Relaxed surfaces of SeTeGe2 (R3m)

Miller indices refer to the conventional cell with roughly a = 3.9 Å, c = 24.5 Å. A slab's termination, or an adsorbate's site, needn't be the most stable one. Unless it was free, the lattice is the bulk crystal's, which may come from another functional.

A (0001) slab (4 Ge, 2 Se and 2 Te atoms), relaxed in r2SCAN with the first 4 atoms held:
8
Lattice="3.9073 0 0 -1.9537 3.3838 0 0 0 27.3138" pbc="T T F"
Ge 1.954 1.128 10.341
Te 0 0 11.861
Se 0 2.256 15.452
Ge 1.954 1.128 16.725
Se 0 0 7.146
Ge 0 2.256 8.418
Ge 0 0 18.645
Te 0 2.256 20.164

A (11-20) slab (14 Ge, 7 Se and 7 Te atoms), relaxed in r2SCAN:
28
Lattice="6.7677 0 0 2.2559 8.3224 0 0 0 25.982" pbc="T T F"
Te 6.861 4.56 6.838
Ge 4.798 2.965 7.308
Ge 1.905 1.307 7.491
Se 8.939 8.234 7.474
Ge 1.204 3.407 8.89
Te 3.501 4.77 8.904
Ge 5.532 1.218 9.124
Se 3.306 0.034 9.276
Te 6.824 4.824 10.931
Ge 4.517 3.392 11.012
Se 6.73 0.18 11.133
Ge 2.263 1.43 11.115
Se 3.4 0.144 12.991
Ge 5.636 1.509 12.991
Ge 1.144 3.392 12.991
Te 3.409 4.923 12.991
Se 6.73 0.18 14.849
Ge 2.263 1.43 14.867
Ge 4.517 3.392 14.97
Te 6.824 4.824 15.051
Se 3.306 0.034 16.706
Ge 5.532 1.218 16.858
Ge 1.204 3.407 17.092
Te 3.501 4.77 17.078
Ge 1.905 1.307 18.491
Se 8.939 8.234 18.508
Ge 4.798 2.965 18.674
Te 6.861 4.56 19.144

A (10-14) slab (10 Ge, 5 Se and 5 Te atoms), relaxed in r2SCAN with the first 8 atoms held:
20
Lattice="3.9073 0 0 0 9.4667 0 0 0 29.0661" pbc="T T F"
Se 0 0.043 12.627
Ge 1.954 1.7 13.012
Ge 0 3.941 13.08
Te 1.954 5.816 13.347
Se 1.954 1.656 15.601
Ge 0 3.313 15.986
Ge 1.954 5.554 16.054
Te 0 7.428 16.321
Te 1.954 2.12 7.416
Ge 0 0.252 7.589
Se 1.954 7.682 9.995
Ge 1.954 2.284 10.145
Ge 0 9.192 10.126
Te 0 4.152 10.343
Se 0 3.163 18.5
Ge 1.954 4.828 18.802
Ge 0 7.448 19.057
Te 1.954 9.137 19.518
Se 1.954 4.789 21.317
Ge 0 6.452 21.437

A (01-15) slab (12 Ge, 6 Se and 6 Te atoms), relaxed in r2SCAN with the first 12 atoms held:
24
Lattice="3.9073 0 0 1.9537 10.0533 0 0 0 30.9204" pbc="T T F"
Ge 1.954 8.617 11.579
Te 1.954 2.059 12.585
Se 1.954 6.298 12.732
Ge 3.907 9.588 13.6
Ge 3.907 6.719 14.38
Te 3.907 0.161 15.387
Se 3.907 4.399 15.534
Ge 1.954 7.69 16.401
Ge 1.954 4.82 17.182
Te 3.907 8.316 18.188
Se 1.954 2.501 18.335
Ge 3.907 5.792 19.202
Se 1.954 9.376 7.151
Ge 1.954 2.489 7.755
Ge 3.907 10.051 8.489
Te 3.907 3.592 9.285
Se 3.907 8.037 10.022
Ge 3.907 1.35 10.817
Ge 3.907 3.01 19.916
Se 3.907 0.727 21.012
Te 1.954 6.321 21.026
Ge 1.954 3.919 22.317
Ge 1.954 1.349 22.557
Te 3.907 4.341 24.015
